Relaxed structures: Fm-3m BaTe(100) on Fm-3m Rb2Te(110)

6 cells of BaTe(100) on 3 of Rb2Te(110), with [011] along [1-1-2]; the film is strained by +4.7% and −1.3% in the plane and −0.2% along its normal. The learned potential PET-MAD placed the film on the substrate, for up to three pairs of terminations. DFT then relaxed up to 6 Å on each side of the interface, with the rest of the substrate held and the rest of the film rigid, and the same atoms of each slab alone.

The interface (36 Ba, 36 Rb and 54 Te atoms), relaxed in r2SCAN+rVV10:
126
Lattice="6.0023 8.4885 0 -12.0045 8.4885 0 0 0 50.4" pbc="T T F"
Rb -0.005 2.265 7.308
Rb -6.009 6.221 7.309
Rb -0.007 6.221 7.309
Rb -6.007 10.753 7.308
Rb -0.005 10.753 7.308
Rb -6.009 14.709 7.309
Te -3.01 4.243 7.437
Te 2.992 4.243 7.437
Te -3.01 12.732 7.437
Te -6.011 8.488 10.204
Te -0.008 8.488 10.204
Te 5.994 8.488 10.204
Rb -9.005 6.378 10.327
Rb -3.003 6.378 10.327
Rb 2.999 6.378 10.327
Rb -9.007 10.596 10.331
Rb -3.005 10.596 10.331
Rb 2.998 10.596 10.331
Rb 0 2.122 13.283
Te -3.001 4.244 13.283
Te 3.001 4.244 13.283
Rb -6.002 6.366 13.283
Rb 0 6.366 13.283
Rb -6.002 10.611 13.283
Rb 0 10.611 13.283
Te -3.001 12.733 13.283
Rb -6.002 14.855 13.283
Te 0 0 16.284
Rb -3.001 2.122 16.284
Rb -9.003 6.366 16.284
Rb -3.001 6.366 16.284
Rb 3.001 6.366 16.284
Te -6.002 8.489 16.284
Te 0 8.489 16.284
Rb -9.003 10.611 16.284
Rb -3.001 10.611 16.284
Rb 0.021 2.248 19.181
Rb -0.023 6.265 19.196
Rb -0.016 10.623 19.188
Rb -5.996 14.872 19.205
Te -3.064 4.226 19.303
Rb -6.035 6.386 19.339
Rb -5.992 10.579 19.34
Te -3.017 12.729 19.294
Te -8.941 12.777 19.308
Te 0.045 0.165 22.03
Te -0.038 8.382 22.022
Rb 3.036 6.603 22.219
Rb 2.968 10.437 22.221
Rb -2.737 10.608 22.23
Rb -3.287 14.868 22.216
Rb -3.041 6.414 22.259
Rb -8.943 10.604 22.257
Te -6.027 8.467 22.367
Ba 0.435 0.686 25.48
Te 0.02 4.312 25.463
Ba -0.395 7.938 25.481
Te -1.008 11.536 25.504
Te -4.958 14.07 25.523
Ba -7.266 6.619 25.601
Te 3.019 8.563 25.653
Ba -4.677 10.526 25.658
Te -3.808 7.061 25.787
Te -8.142 10.077 25.786
Ba -3.477 3.612 25.927
Ba 3.519 5.026 25.927
Te 0.49 0.768 29.102
Ba 0.023 4.32 29.071
Te -7.442 6.452 29.095
Te -0.447 7.871 29.104
Te -4.516 10.677 29.111
Ba -1.027 11.386 29.064
Ba -4.927 14.236 29.069
Te -3.49 3.605 29.217
Te 3.535 5.033 29.218
Ba -3.931 7.179 29.187
Ba 3.022 8.563 29.158
Ba -8.033 9.944 29.186
Ba 0.522 0.784 32.632
Ba -3.479 3.613 32.632
Te 0.022 4.321 32.632
Ba 3.523 5.028 32.632
Ba -7.481 6.443 32.632
Te -3.979 7.15 32.632
Ba -0.478 7.858 32.632
Te 3.023 8.565 32.632
Te -7.981 9.98 32.632
Ba -4.48 10.687 32.632
Te -0.978 11.394 32.632
Te -4.98 14.224 32.632
Te 0.522 0.784 36.134
Te -3.479 3.613 36.134
Ba 0.022 4.321 36.134
Te 3.523 5.028 36.134
Te -7.481 6.443 36.134
Ba -3.979 7.15 36.134
Te -0.478 7.858 36.134
Ba 3.023 8.565 36.134
Ba -7.981 9.98 36.134
Te -4.48 10.687 36.134
Ba -0.978 11.394 36.134
Ba -4.98 14.224 36.134
Ba 0.525 0.786 39.642
Ba -3.476 3.615 39.642
Te 0.02 4.323 39.621
Ba 3.526 5.03 39.642
Ba -7.478 6.445 39.642
Te -3.981 7.153 39.621
Ba -0.475 7.86 39.642
Te 3.022 8.568 39.621
Te -7.983 9.982 39.621
Ba -4.477 10.689 39.642
Te -0.98 11.397 39.621
Te -4.982 14.226 39.621
Ba 0.021 4.318 43.022
Ba -3.981 7.148 43.022
Ba 3.022 8.563 43.022
Ba -7.982 9.977 43.022
Ba -0.98 11.392 43.022
Ba -4.981 14.222 43.022
Te 0.519 0.785 43.102
Te -3.483 3.614 43.102
Te 3.52 5.029 43.102
Te -7.484 6.444 43.102
Te -0.482 7.858 43.102
Te -4.483 10.688 43.102

The strained slab of Fm-3m BaTe(100) alone (36 Ba and 36 Te atoms), relaxed in r2SCAN+rVV10:
72
Lattice="6.0023 8.4885 0 -12.0045 8.4885 0 0 0 30.72" pbc="T T F"
Te 0.019 4.325 6.637
Te -3.985 7.154 6.64
Te 3.021 8.569 6.639
Te -7.981 9.985 6.64
Te -0.982 11.398 6.64
Te -4.983 14.23 6.639
Ba 0.52 0.783 6.72
Ba -3.481 3.614 6.717
Ba 3.522 5.027 6.718
Ba -7.479 6.443 6.721
Ba -0.478 7.859 6.719
Ba -4.484 10.687 6.721
Te 0.522 0.789 10.124
Te -3.48 3.618 10.122
Ba 0.022 4.322 10.101
Te 3.522 5.034 10.123
Te -7.483 6.449 10.124
Ba -3.979 7.152 10.102
Te -0.48 7.863 10.125
Ba 3.022 8.566 10.102
Ba -7.982 9.981 10.102
Te -4.48 10.691 10.124
Ba -0.98 11.396 10.103
Ba -4.98 14.225 10.103
Ba 0.524 0.787 13.613
Ba -3.478 3.617 13.613
Te 0.024 4.324 13.613
Ba 3.525 5.032 13.613
Ba -7.479 6.446 13.613
Te -3.978 7.154 13.613
Ba -0.477 7.861 13.613
Te 3.025 8.568 13.613
Te -7.979 9.983 13.613
Ba -4.478 10.691 13.613
Te -0.977 11.398 13.613
Te -4.978 14.227 13.613
Te 0.524 0.787 17.115
Te -3.478 3.617 17.115
Ba 0.024 4.324 17.115
Te 3.525 5.032 17.115
Te -7.479 6.446 17.115
Ba -3.978 7.154 17.115
Te -0.477 7.861 17.115
Ba 3.025 8.568 17.115
Ba -7.979 9.983 17.115
Te -4.478 10.691 17.115
Ba -0.977 11.398 17.115
Ba -4.978 14.227 17.115
Ba 0.527 0.789 20.623
Ba -3.475 3.619 20.623
Te 0.022 4.327 20.602
Ba 3.528 5.034 20.623
Ba -7.476 6.448 20.623
Te -3.98 7.156 20.602
Ba -0.474 7.863 20.623
Te 3.023 8.571 20.602
Te -7.981 9.986 20.602
Ba -4.475 10.693 20.623
Te -0.978 11.401 20.602
Te -4.98 14.23 20.602
Ba 0.022 4.322 24.003
Ba -3.979 7.151 24.003
Ba 3.023 8.566 24.003
Ba -7.981 9.981 24.003
Ba -0.978 11.396 24.003
Ba -4.98 14.225 24.003
Te 0.52 0.788 24.083
Te -3.481 3.618 24.083
Te 3.522 5.033 24.083
Te -7.483 6.447 24.083
Te -0.48 7.862 24.083
Te -4.482 10.691 24.083
